Relaxed crystal structures

CsPbH3 (Pm-3m), relaxed in r2SCAN:
{"group": "Pm-3m", "cell": {"a": 4.637}, "sites": [["Cs", "1a", 0, 0, 0], ["Pb", "1b", 0.5, 0.5, 0.5], ["H", "3c", 0, 0.5, 0.5]]}

LiPbH3 (Pm-3m), relaxed in r2SCAN:
{"group": "Pm-3m", "cell": {"a": 3.782}, "sites": [["Pb", "1a", 0, 0, 0], ["Li", "1b", 0.5, 0.5, 0.5], ["H", "3c", 0, 0.5, 0.5]]}

PbThO3 (Pm-3m), relaxed in r2SCAN:
{"group": "Pm-3m", "cell": {"a": 4.54}, "sites": [["Pb", "1a", 0, 0, 0], ["Th", "1b", 0.5, 0.5, 0.5], ["O", "3c", 0, 0.5, 0.5]]}

Ra3PbO (Pm-3m), relaxed in r2SCAN:
{"group": "Pm-3m", "cell": {"a": 5.676}, "sites": [["Pb", "1a", 0, 0, 0], ["O", "1b", 0.5, 0.5, 0.5], ["Ra", "3c", 0, 0.5, 0.5]]}
